Relaxed structures from a DFT study of an O vacancy near the interface of HfO2/SiO2 on Si(001)

They can include metastable forms and reference structures, such as a clean host or a free molecule. Learned potentials proposed many of the starting structures, and made any amorphous part.

A periodic cell (H4Hf33O129Si122, charge +2), relaxed in r2SCAN:
288
Lattice="10.8885 0 0 0 10.8885 0 1.0762 -0.3654 37.9438" pbc="T T T"
O 2.815 2.776 0.204
O 8.285 8.156 0.236
Si 9.449 9.287 0.214
Si 4.014 3.877 0.259
Si 1.992 7.062 0.328
Si 1.563 1.755 0.404
Si 4.08 9.425 0.399
Si 7.502 1.821 0.525
Si 7.186 6.986 0.461
Si 9.169 3.616 0.578
Si 0.225 8.168 1.542
Si 2.807 0.084 1.629
Si 8.469 0.051 1.711
Si 5.66 2.802 1.653
Si 3.009 5.495 1.727
Si 5.61 8.223 1.733
Si 8.293 5.41 1.802
Si 0.068 2.797 1.86
Si 4.244 1.42 2.976
Si 9.756 6.835 2.991
Si 1.494 9.569 2.995
Si 7.006 9.61 3.03
Si 1.53 4.197 3.062
Si 4.308 6.851 3.125
Si 9.742 1.34 3.201
Si 6.894 4.143 3.155
Si 5.602 0.071 4.399
Si 2.897 2.782 4.398
Si 2.876 8.239 4.41
Si 8.371 8.21 4.386
Si 0.22 -0.01 4.51
Si 8.309 2.757 4.472
Si 0.179 5.532 4.458
Si 5.608 5.509 4.546
Si 1.561 1.424 5.804
Si 6.931 1.418 5.806
Si 4.21 4.135 5.819
Si 9.689 4.152 5.797
Si 1.523 6.898 5.799
Si 7.013 6.887 5.815
Si 4.244 9.603 5.778
Si 9.692 9.55 5.812
Si 8.318 0.055 7.148
Si 2.906 0.076 7.202
Si 5.582 2.785 7.188
Si 11.057 2.786 7.167
Si 2.864 5.525 7.169
Si 8.345 5.513 7.207
Si 5.619 8.249 7.168
Si 11.048 8.218 7.206
Si 9.664 1.427 8.507
Si 6.948 4.145 8.536
Si 1.505 4.181 8.526
Si 4.242 6.875 8.515
Si 1.515 9.6 8.541
Si 6.971 9.618 8.532
Si 4.242 1.449 8.581
Si 9.687 6.883 8.584
Si 5.642 0.095 9.926
Si 10.998 0.059 9.894
Si 8.299 2.77 9.911
Si 2.862 2.85 9.918
Si 5.588 5.516 9.907
Si 11.045 5.508 9.941
Si 2.899 8.244 9.904
Si 8.313 8.274 9.939
Si 1.446 1.472 11.183
Si 6.922 6.907 11.248
Si 4.293 9.606 11.24
Si 6.977 1.427 11.349
Si 9.632 4.149 11.254
Si 4.242 4.185 11.316
Si 1.526 6.897 11.266
Si 9.638 9.649 11.343
Si 2.898 0.162 12.461
Si 10.93 2.73 12.618
Si 8.283 5.555 12.604
Si 11.048 8.263 12.632
Si 5.61 2.809 12.699
Si 2.892 5.587 12.679
Si 5.625 8.259 12.694
Si 8.277 0.075 12.833
Si 1.465 4.122 13.813
Si 1.577 9.713 13.801
Si 4.228 1.383 13.969
Si 6.921 4.254 14.02
Si 9.674 6.892 13.961
Si 4.187 7.009 14.095
Si 9.601 1.478 14.211
Si 6.947 9.544 14.228
Si 2.601 2.593 15.155
Si 10.889 5.304 15.168
Si 0.482 0.289 15.275
Si 3.216 8.872 15.26
Si 5.045 10.489 15.302
Si 5.778 5.837 15.386
Si 8.494 3.257 15.467
Si 8.203 7.888 15.542
O 1.537 1.466 15.675
O 9.749 4.267 15.775
O 6.997 6.83 15.841
H 0.809 5.993 16.195
O 3.111 3.371 16.468
O 11.169 10.306 16.635
H 5.311 0.042 16.699
O 5.064 5.336 16.75
O 2.459 8.704 16.717
O 7.656 3.04 16.849
O 8.954 8.114 16.979
Si 1.302 9.463 17.606
O 0.985 3.926 17.939
Si 2.56 3.513 17.992
O 10.097 5.953 18.022
Si 4.547 5.845 18.245
Si 9.851 7.542 18.233
O 11.265 8.331 18.291
Si 7.792 3.152 18.481
O 3.427 4.721 18.645
O 2.064 10.433 18.634
O 2.856 2.107 18.711
O 9.356 3.494 18.741
Si 10.593 4.558 18.72
O 7.361 1.722 19.075
O 6.842 4.342 19.123
Si 2.219 0.884 19.568
O 9.068 7.747 19.642
O 0.715 1.398 19.904
O 6.842 10.078 19.885
Si 7.637 0.584 20.219
O 10.968 4.844 20.243
O 9.266 0.377 20.254
Si 6.619 4.846 20.692
O 3.068 0.559 20.879
Si 10.506 1.065 21.02
O 6.48 6.449 21.017
Hf 6.11 8.654 21.062
Si 9.286 7.938 21.242
O 5.309 4.064 21.271
O 7.969 4.457 21.482
O 3.289 5.686 21.568
O 7.273 1.13 21.67
O 10.349 8.997 21.65
O 4.276 8.123 21.798
O 10.132 2.41 21.916
Hf 9.967 4.445 21.863
O 1.661 7.761 21.999
O 7.858 8.353 21.974
O 2.869 3.109 22.114
Si 3.944 4.298 22.1
O 9.51 6.531 22.056
O 11.171 0.286 22.284
Si 3.076 7.121 22.255
O 5.668 10.04 22.456
Hf 3.212 1.061 22.818
Hf 7.658 6.41 23.142
Hf 0.82 9.238 23.077
O 11.447 4.844 23.161
O 5.007 1.809 23.3
O 2.758 9.943 23.308
Hf 6.611 0.735 23.488
O 1.643 1.839 23.769
O 3.933 4.54 23.76
O 6.536 4.871 23.765
O 8.984 4.737 23.935
O 3.382 7.119 23.933
O 5.961 7.412 23.869
Hf 4.595 9.007 23.925
Hf 10.508 1.517 23.958
O 8.462 1.851 24.043
Hf 1.962 3.81 24.213
O 11.514 7.79 24.552
Hf 10.463 5.991 24.719
O 8.697 7.277 24.688
O 10.745 10.569 24.697
Hf 7.561 3.491 24.945
Hf 5.102 5.839 24.926
O 6.161 10.043 24.87
O 3.696 0.614 25.188
O 11.044 3.071 25.257
O 6.52 1.61 25.514
O 1.415 5.473 25.489
O 3.735 8.767 25.839
O 5.656 4.014 25.871
Hf 2.201 7.314 25.91
O 2.768 3.076 25.954
Hf 4.613 2.235 26.137
O 6.699 6.225 26.311
O 8.622 9.672 26.429
O 3.802 6.016 26.464
O 9.813 5.964 26.591
Hf 8.307 7.5 26.706
Hf 10.524 10.385 26.743
Hf 6.805 10.543 26.718
O 1.28 9.074 26.8
Hf 3.051 10.427 26.786
O 1.476 0.751 26.89
O 8.022 3.663 26.861
O 9.948 1.419 26.979
Hf 0.97 2.686 27.137
O 4.823 0.572 27.445
O 6.512 8.733 27.57
Hf 6.512 4.784 27.807
O 1.933 6.898 28.015
O 9.957 7.893 28.017
O 5.044 3.162 28.102
O 7.366 0.978 28.178
O 10.412 3.872 28.195
Hf 8.899 2.431 28.343
O 2.312 3.744 28.334
Hf 3.287 5.51 28.44
O 8.012 6.065 28.499
Hf 9.946 5.816 28.728
O 5.212 6.201 28.824
O 2.799 9.629 28.792
O 10.626 10.304 28.844
Hf 0.828 8.49 28.924
Hf 5.699 1.597 29.266
O 0.95 1.838 29.364
O 7.297 3.374 29.384
Hf 5.775 8.181 29.37
O 5.45 10.363 29.77
O 3.759 1.402 29.898
O 11.093 6.907 30.092
Hf 2.409 2.9 30.2
O 9.295 1.835 30.259
O 2.976 5.065 30.363
O 7.377 8.096 30.373
Hf 3.563 10.254 30.472
Hf 10.913 0.457 30.559
O 9.546 4.623 30.734
O 4.375 8.339 30.842
O 0.984 9.331 30.844
O 5.867 2.439 31.246
Hf 7.944 3.205 31.356
O 1.969 0.82 31.612
O 1.086 3.667 31.626
Si 10.601 4.469 31.936
Si 7.729 8.356 31.927
O 3.521 3.33 32.077
O 7.093 4.883 32.073
Hf 11.189 7.829 32.085
O 9.196 7.807 32.193
O 9.912 0.046 32.269
O 2.404 7.173 32.259
O 7.491 9.909 32.289
Hf 2.535 5.147 32.423
Si 4.852 2.553 32.517
O 7.845 1.676 32.621
O 11.251 5.783 32.603
O 3.255 9.797 32.675
O 6.519 7.552 32.766
Si 8.435 0.207 32.898
O 4.742 5.899 32.938
Hf 4.084 7.909 32.919
Si 2.782 0.433 32.985
O 4.284 1.094 32.962
O 9.8 3.559 33.06
Si 6.39 5.894 33.079
O 5.454 3.298 33.849
O 11.219 8.679 33.901
O 1.955 0.729 34.319
O 2.442 5.167 34.408
O 8.268 0.036 34.534
O 7.199 5.793 34.505
Si 10.001 3.411 34.705
O 3.441 7.591 34.803
O 11.518 2.849 35.083
O 8.809 2.487 35.261
O 9.654 4.879 35.29
O 9.275 7.436 35.25
Si 10.774 8.108 35.322
Si 1.965 1.92 35.42
O 3.496 2.509 35.369
Si 5.118 2.775 35.358
Si 8.501 6.027 35.446
Si 2.457 6.434 35.399
Si 7.822 1.223 35.525
O 6.21 1.56 35.541
O 11.848 6.974 35.748
O 5.429 3.79 36.619
O 10.797 9.207 36.577
O 1.851 1.255 36.913
O 2.886 5.882 36.892
O 7.878 5.983 36.965
O 8.156 0.773 37.051
H 5.798 9.643 37.138
H 10.765 3.701 37.216
O 4.067 7.926 37.896

A periodic cell (H4Hf33O129Si122), relaxed in r2SCAN:
288
Lattice="10.8885 0 0 0 10.8885 0 1.0762 -0.3654 37.9438" pbc="T T T"
O 2.819 2.765 0.159
O 8.279 8.152 0.191
Si 9.444 9.286 0.244
Si 4.014 3.873 0.29
Si 1.567 1.754 0.427
Si 1.984 7.067 0.367
Si 4.07 9.419 0.426
Si 7.181 6.992 0.487
Si 7.494 1.819 0.562
Si 9.157 3.61 0.606
Si 0.216 8.169 1.54
Si 2.798 0.082 1.633
Si 8.468 0.046 1.713
Si 5.652 2.801 1.655
Si 3.008 5.493 1.725
Si 5.605 8.22 1.739
Si 8.282 5.416 1.805
Si 0.072 2.795 1.86
Si 4.239 1.417 2.992
Si 9.75 6.835 3.009
Si 1.488 9.566 3.009
Si 7.001 9.611 3.047
Si 1.527 4.199 3.079
Si 4.307 6.846 3.14
Si 9.744 1.336 3.209
Si 6.89 4.141 3.165
Si 5.596 0.068 4.398
Si 2.892 2.784 4.393
Si 2.873 8.234 4.404
Si 8.367 8.211 4.383
Si 0.218 -0.009 4.511
Si 8.307 2.753 4.462
Si 0.178 5.535 4.456
Si 5.609 5.509 4.548
Si 1.563 1.424 5.811
Si 6.929 1.418 5.809
Si 4.207 4.134 5.824
Si 9.688 4.148 5.799
Si 1.521 6.9 5.807
Si 7.014 6.888 5.825
Si 4.24 9.597 5.785
Si 9.688 9.55 5.819
Si 8.315 0.058 7.138
Si 2.906 0.076 7.193
Si 5.579 2.785 7.178
Si 11.056 2.786 7.157
Si 2.863 5.527 7.16
Si 8.347 5.512 7.198
Si 5.617 8.248 7.161
Si 11.047 8.219 7.198
Si 9.664 1.426 8.507
Si 6.947 4.144 8.534
Si 1.505 4.183 8.524
Si 4.24 6.873 8.517
Si 1.515 9.599 8.542
Si 6.972 9.62 8.532
Si 4.244 1.448 8.58
Si 9.689 6.881 8.586
Si 5.643 0.096 9.913
Si 10.999 0.059 9.879
Si 8.299 2.772 9.894
Si 2.864 2.853 9.902
Si 5.589 5.515 9.893
Si 11.044 5.508 9.93
Si 2.899 8.244 9.892
Si 8.314 8.275 9.924
Si 1.448 1.474 11.174
Si 6.925 6.906 11.243
Si 4.292 9.61 11.236
Si 6.98 1.43 11.342
Si 9.629 4.149 11.251
Si 4.245 4.184 11.31
Si 1.526 6.896 11.263
Si 9.643 9.647 11.337
Si 2.901 0.167 12.435
Si 10.929 2.731 12.593
Si 8.284 5.559 12.583
Si 11.051 8.265 12.618
Si 5.615 2.811 12.684
Si 2.895 5.586 12.661
Si 5.625 8.26 12.672
Si 8.28 0.077 12.814
Si 1.467 4.115 13.801
Si 1.579 9.725 13.789
Si 4.229 1.385 13.954
Si 6.927 4.257 14.019
Si 9.673 6.894 13.956
Si 4.192 7.008 14.086
Si 9.606 1.478 14.203
Si 6.95 9.544 14.215
Si 2.603 2.586 15.125
Si 10.885 5.299 15.138
Si 0.486 0.3 15.245
Si 3.22 8.873 15.227
Si 5.041 10.482 15.274
Si 8.509 3.254 15.437
Si 5.784 5.847 15.355
Si 8.198 7.894 15.518
O 1.546 1.467 15.692
O 9.756 4.268 15.793
O 6.994 6.839 15.855
H 0.801 5.982 16.178
O 3.116 3.379 16.445
O 11.162 10.315 16.619
H 5.291 0.03 16.679
O 5.072 5.349 16.74
O 2.468 8.711 16.705
O 7.688 3.026 16.849
O 8.944 8.115 16.981
Si 1.301 9.468 17.565
O 0.994 3.926 17.949
Si 2.573 3.522 17.959
O 10.098 5.959 18.044
Si 4.543 5.86 18.209
Si 9.855 7.554 18.214
O 11.27 8.341 18.281
Si 7.815 3.141 18.464
O 3.432 4.729 18.633
O 2.048 10.437 18.621
O 2.869 2.119 18.697
Si 10.605 4.562 18.713
O 9.368 3.497 18.779
O 7.391 1.712 19.082
O 6.857 4.316 19.134
Si 2.22 0.892 19.527
O 9.097 7.759 19.651
O 0.728 1.423 19.902
O 6.869 10.067 19.89
Si 7.665 0.574 20.216
O 10.985 4.845 20.246
O 9.293 0.36 20.268
Si 6.616 4.834 20.682
O 3.07 0.562 20.847
Si 10.531 1.067 21.017
O 6.468 6.436 21.014
Hf 6.118 8.632 21.035
Si 9.294 7.932 21.248
O 5.307 4.058 21.278
O 7.962 4.48 21.508
O 3.283 5.689 21.572
O 7.299 1.117 21.672
O 10.32 9.007 21.714
Hf 9.975 4.442 21.845
O 4.28 8.122 21.8
O 10.134 2.402 21.925
O 1.664 7.775 22
O 7.851 8.319 21.968
O 2.854 3.117 22.105
Si 3.938 4.298 22.094
O 9.528 6.526 22.068
O 11.222 0.297 22.277
Si 3.075 7.125 22.253
O 5.706 10.005 22.451
Hf 3.185 1.064 22.772
Hf 7.655 6.382 23.125
Hf 0.828 9.248 23.089
O 4.989 1.76 23.238
O 11.44 4.833 23.164
O 2.779 9.954 23.312
Hf 6.606 0.725 23.474
O 1.647 1.849 23.782
O 3.933 4.531 23.759
O 6.529 4.854 23.777
O 8.98 4.73 23.944
O 3.379 7.118 23.932
O 5.962 7.394 23.873
Hf 4.609 8.997 23.912
Hf 10.513 1.526 23.958
O 8.463 1.843 24.058
Hf 1.962 3.813 24.222
O 11.514 7.798 24.556
Hf 10.456 5.996 24.711
O 8.687 7.27 24.683
O 10.749 10.578 24.7
Hf 5.1 5.834 24.933
O 6.151 10.046 24.875
Hf 7.558 3.484 24.954
O 3.691 0.646 25.23
O 11.04 3.067 25.268
O 6.49 1.624 25.496
O 1.409 5.481 25.485
O 3.73 8.775 25.831
O 5.651 4.022 25.894
Hf 2.2 7.319 25.916
O 2.762 3.094 25.971
Hf 4.603 2.245 26.176
O 6.694 6.233 26.319
O 8.618 9.678 26.429
O 3.797 6.023 26.467
O 9.814 5.973 26.588
Hf 8.307 7.5 26.701
Hf 6.799 10.55 26.722
O 1.28 9.079 26.805
Hf 3.054 10.431 26.794
Hf 10.523 10.389 26.753
O 1.473 0.752 26.902
O 8.019 3.665 26.869
O 9.946 1.421 26.994
Hf 0.969 2.688 27.151
O 4.831 0.573 27.467
O 6.502 8.749 27.577
Hf 6.513 4.79 27.82
O 1.935 6.904 28.018
O 9.957 7.902 28.016
O 5.043 3.171 28.128
O 7.364 0.991 28.177
O 10.411 3.881 28.196
O 2.31 3.752 28.344
Hf 8.9 2.439 28.358
Hf 3.286 5.515 28.453
O 8.014 6.074 28.5
Hf 9.948 5.825 28.736
O 5.212 6.209 28.828
O 2.8 9.637 28.804
Hf 0.827 8.496 28.936
O 10.625 10.309 28.85
Hf 5.703 1.6 29.292
O 0.951 1.846 29.369
O 7.303 3.386 29.395
Hf 5.768 8.191 29.382
O 5.456 10.377 29.794
O 3.758 1.41 29.9
O 11.096 6.911 30.09
Hf 2.409 2.91 30.214
O 9.301 1.842 30.263
O 2.978 5.07 30.369
O 7.371 8.099 30.378
Hf 3.563 10.263 30.489
Hf 10.916 0.463 30.571
O 9.55 4.636 30.731
O 4.369 8.348 30.843
O 0.977 9.337 30.853
O 5.862 2.459 31.255
Hf 7.946 3.22 31.377
O 1.968 0.826 31.613
O 1.083 3.674 31.632
Si 10.598 4.478 31.943
Si 7.728 8.356 31.934
O 3.518 3.336 32.084
O 7.088 4.897 32.072
Hf 11.191 7.84 32.115
O 9.196 7.805 32.18
O 9.909 0.055 32.272
O 2.404 7.18 32.262
O 7.497 9.911 32.29
Hf 2.534 5.153 32.449
Si 4.851 2.564 32.536
O 7.839 1.672 32.603
O 11.252 5.791 32.605
O 3.246 9.803 32.676
O 6.517 7.558 32.771
Si 8.432 0.211 32.911
O 4.285 1.093 32.943
O 4.739 5.907 32.94
Hf 4.078 7.915 32.945
Si 2.778 0.442 32.995
O 9.786 3.569 33.054
Si 6.388 5.899 33.095
O 5.453 3.305 33.86
O 11.2 8.695 33.909
O 1.949 0.736 34.32
O 2.448 5.182 34.415
O 8.258 0.046 34.537
O 7.196 5.796 34.509
Si 9.994 3.417 34.715
O 3.431 7.596 34.803
O 11.515 2.852 35.062
O 8.793 2.491 35.234
O 9.263 7.443 35.231
O 3.489 2.517 35.34
O 9.647 4.889 35.277
Si 10.757 8.123 35.345
Si 1.961 1.924 35.439
Si 5.114 2.784 35.385
Si 2.449 6.44 35.43
Si 7.815 1.228 35.549
O 6.203 1.559 35.529
Si 8.494 6.036 35.471
O 11.831 6.973 35.718
O 5.429 3.796 36.628
O 10.796 9.211 36.587
O 1.851 1.258 36.915
O 2.87 5.896 36.907
O 7.87 5.988 36.972
O 8.163 0.788 37.057
H 10.724 3.667 37.221
H 5.792 9.637 37.163
O 4.061 7.924 37.885

A periodic cell (H4Hf33O129Si122), relaxed in r2SCAN:
288
Lattice="10.8885 0 0 0 10.8885 0 1.0762 -0.3654 37.9438" pbc="T T T"
O 2.86 2.725 0.131
O 8.322 8.108 0.186
Si 4.038 3.851 0.276
Si 9.465 9.264 0.252
Si 1.595 1.73 0.404
Si 2.008 7.042 0.36
Si 4.109 9.38 0.408
Si 7.204 6.967 0.484
Si 7.515 1.793 0.552
Si 9.187 3.572 0.592
Si 0.247 8.14 1.529
Si 2.829 0.045 1.6
Si 5.679 2.773 1.64
Si 8.486 0.014 1.703
Si 3.031 5.457 1.709
Si 5.637 8.188 1.736
Si 0.105 2.757 1.845
Si 8.312 5.378 1.782
Si 4.275 1.369 2.964
Si 9.789 6.786 2.985
Si 1.534 9.523 2.988
Si 7.038 9.566 3.038
Si 6.932 4.095 3.146
Si 1.565 4.15 3.062
Si 4.345 6.795 3.121
Si 9.785 1.287 3.186
Si 5.631 0.018 4.376
Si 2.932 2.728 4.367
Si 8.35 2.699 4.434
Si 0.216 5.481 4.432
Si 2.914 8.18 4.379
Si 8.408 8.156 4.36
Si 5.65 5.454 4.525
Si 0.259 10.826 4.484
Si 1.611 1.36 5.781
Si 6.981 1.355 5.777
Si 4.257 4.067 5.795
Si 9.736 4.082 5.77
Si 1.57 6.835 5.778
Si 7.062 6.824 5.797
Si 4.287 9.532 5.759
Si 9.738 9.486 5.79
Si 8.364 -0.013 7.105
Si 0.217 2.715 7.125
Si 5.632 2.712 7.143
Si 2.916 5.459 7.126
Si 5.665 8.177 7.13
Si 2.952 0.005 7.159
Si 8.395 5.439 7.162
Si 0.207 8.147 7.163
Si 9.721 1.345 8.471
Si 4.31 1.36 8.538
Si 1.571 4.099 8.482
Si 6.999 4.068 8.495
Si 4.296 6.797 8.489
Si 9.747 6.795 8.543
Si 1.572 9.515 8.503
Si 7.03 9.536 8.495
Si 11.057 -0.035 9.836
Si 8.348 2.688 9.845
Si 2.941 2.766 9.85
Si 5.693 -0.006 9.877
Si 5.646 5.431 9.86
Si 11.117 5.425 9.879
Si 2.954 8.164 9.861
Si 8.368 8.177 9.877
Si 1.547 1.362 11.103
Si 9.704 4.059 11.175
Si 1.595 6.803 11.228
Si 6.985 6.815 11.212
Si 4.353 9.506 11.222
Si 7.033 1.331 11.283
Si 4.31 4.091 11.273
Si 9.709 9.528 11.281
Si 2.969 0.069 12.422
Si 11.025 2.623 12.471
Si 8.38 5.47 12.514
Si 5.676 2.703 12.635
Si 2.967 5.495 12.629
Si 11.119 8.161 12.586
Si 8.329 -0.052 12.721
Si 5.669 8.135 12.667
Si 1.513 4.019 13.711
Si 1.673 9.586 13.771
Si 4.286 1.304 13.946
Si 7.061 4.121 13.912
Si 9.739 6.798 13.929
Si 9.747 1.308 14.015
Si 4.26 6.857 14.123
Si 6.997 9.457 14.165
Si 2.619 2.512 15.069
Si 10.931 5.162 15.082
Si 0.562 0.165 15.196
Si 8.666 3.006 15.223
Si 5.93 5.663 15.289
Si 3.287 8.75 15.253
Si 5.098 10.385 15.255
Si 8.242 7.821 15.459
O 1.578 1.373 15.617
O 9.829 4.078 15.704
O 7.066 6.735 15.774
H 0.846 5.788 16.156
O 3.035 3.351 16.394
O 7.903 2.428 16.553
O 11.216 10.243 16.606
H 5.377 -0.073 16.656
O 5.403 5.014 16.68
O 2.507 8.651 16.726
O 8.926 8.08 16.939
Si 1.294 9.348 17.575
Si 2.661 3.35 17.967
O 10.062 5.902 17.973
Si 7.674 2.945 18.088
O 1.133 3.98 18.142
Si 5.589 4.349 18.141
Si 9.796 7.486 18.186
O 11.231 8.226 18.241
O 2.675 1.839 18.521
O 9.189 3.509 18.518
O 4.026 4.013 18.614
Si 10.521 4.488 18.652
O 1.954 10.228 18.76
O 7.262 1.683 19.019
O 6.094 5.436 19.252
Si 2.068 0.758 19.54
O 8.996 7.727 19.608
O 0.579 1.309 19.906
O 6.638 10.16 19.979
Si 7.476 0.656 20.246
O 10.728 4.772 20.221
O 9.087 0.394 20.346
Si 6.406 5.197 20.822
O 2.941 0.62 20.888
Si 10.361 1.089 21.037
O 7.838 4.558 21.179
Si 9.202 8.018 21.195
Hf 5.995 8.858 21.298
O 5.282 4.19 21.451
O 6.368 6.699 21.456
O 10.371 8.994 21.523
O 7.072 1.263 21.678
O 3.255 5.797 21.654
Hf 9.743 4.508 21.842
O 10.032 2.468 21.902
O 4.145 8.277 21.874
O 7.857 8.603 22.018
O 9.339 6.628 22.079
O 1.546 7.736 22.132
O 2.85 3.182 22.179
Si 3.886 4.408 22.199
O 10.962 0.305 22.328
Si 3.011 7.226 22.357
O 5.388 10.32 22.577
Hf 3.152 1.074 22.799
Hf 0.676 9.268 23.097
O 11.306 4.867 23.153
Hf 7.581 6.67 23.303
O 2.563 9.995 23.28
Hf 6.573 0.885 23.555
O 4.904 2.004 23.6
O 1.571 1.841 23.713
O 6.47 5.053 23.815
O 3.832 4.649 23.853
Hf 10.421 1.568 23.955
O 8.401 2.018 24.014
O 8.865 4.899 23.954
O 3.339 7.25 24.034
O 5.878 7.652 24.014
Hf 4.428 9.227 24.113
Hf 1.842 3.857 24.177
O 11.454 7.865 24.64
Hf 10.423 6.072 24.733
O 10.631 10.63 24.729
O 8.709 7.48 24.777
O 6.206 10.175 24.898
O 3.706 0.374 25.047
Hf 7.502 3.647 25.006
Hf 5.04 5.968 24.979
O 10.996 3.104 25.254
O 1.371 5.515 25.473
O 6.579 1.702 25.56
Hf 4.542 2.234 25.734
O 2.712 3.037 25.895
O 5.584 4.049 25.92
Hf 2.149 7.351 25.998
O 3.71 8.805 26.018
O 6.687 6.307 26.325
O 3.754 6.06 26.499
O 8.593 9.797 26.517
O 9.779 6.03 26.606
Hf 6.807 -0.22 26.762
O 1.447 0.804 26.843
Hf 8.287 7.616 26.778
Hf 10.513 10.449 26.782
O 7.989 3.788 26.901
O 1.271 9.146 26.859
Hf 3.011 10.502 26.894
O 9.915 1.482 27.027
Hf 0.928 2.743 27.153
O 4.686 0.904 27.349
O 6.488 8.839 27.558
Hf 6.499 4.94 27.885
O 9.961 7.974 28.02
O 1.937 6.934 28.062
O 7.261 1.155 28.195
O 10.38 3.942 28.198
O 2.233 3.817 28.311
Hf 8.867 2.523 28.373
O 4.899 3.678 28.433
Hf 3.364 5.501 28.481
O 8.011 6.198 28.545
Hf 9.943 5.883 28.747
O 5.212 6.407 28.843
O 2.764 9.746 28.856
O 10.614 10.362 28.867
Hf 0.825 8.538 28.97
Hf 5.591 1.9 29.204
O 0.917 1.895 29.341
O 7.289 3.495 29.4
Hf 5.755 8.347 29.386
O 5.4 10.506 29.658
O 3.719 1.529 29.891
O 11.061 6.961 30.107
Hf 2.35 2.995 30.193
O 9.271 1.907 30.267
O 2.9 5.136 30.371
O 7.368 8.219 30.367
Hf 3.594 10.384 30.514
Hf 10.892 0.516 30.577
O 9.528 4.689 30.738
O 4.392 8.491 30.884
O 0.915 9.385 30.878
O 5.843 2.523 31.234
Hf 7.92 3.268 31.39
O 1.934 0.881 31.599
O 1.048 3.713 31.645
Si 7.701 8.424 31.935
Si 10.569 4.526 31.954
O 3.496 3.403 32.063
O 7.063 4.949 32.072
Hf 11.156 7.891 32.133
O 9.164 7.866 32.195
O 9.873 0.111 32.266
O 2.386 7.234 32.252
O 7.452 9.974 32.301
Si 4.822 2.618 32.509
Hf 2.507 5.207 32.451
O 7.802 1.728 32.621
O 11.227 5.838 32.617
O 3.198 9.857 32.692
O 6.493 7.611 32.757
Si 8.4 0.266 32.911
O 4.248 1.136 32.878
O 4.715 5.965 32.937
Si 2.734 0.495 32.986
Hf 4.045 7.974 32.954
O 9.755 3.611 33.059
Si 6.365 5.957 33.089
O 5.432 3.33 33.844
O 11.185 8.734 33.927
O 1.913 0.793 34.308
O 2.429 5.212 34.412
O 8.255 0.08 34.535
O 7.174 5.85 34.503
Si 9.974 3.452 34.721
O 3.404 7.631 34.811
O 11.499 2.897 35.064
O 8.779 2.523 35.249
O 9.246 7.477 35.237
O 3.478 2.55 35.324
O 9.627 4.925 35.276
Si 1.946 1.968 35.437
Si 5.105 2.807 35.37
Si 2.432 6.464 35.434
Si 10.744 8.147 35.356
Si 7.804 1.252 35.55
O 6.191 1.579 35.513
Si 8.473 6.07 35.467
O 11.812 6.989 35.723
O 5.433 3.809 36.616
O 10.798 9.227 36.6
O 1.855 1.275 36.9
O 2.861 5.89 36.896
O 8.153 0.785 37.048
O 7.853 5.998 36.967
H 5.839 9.586 37.143
H 10.752 3.629 37.207
O 4.105 7.879 37.873
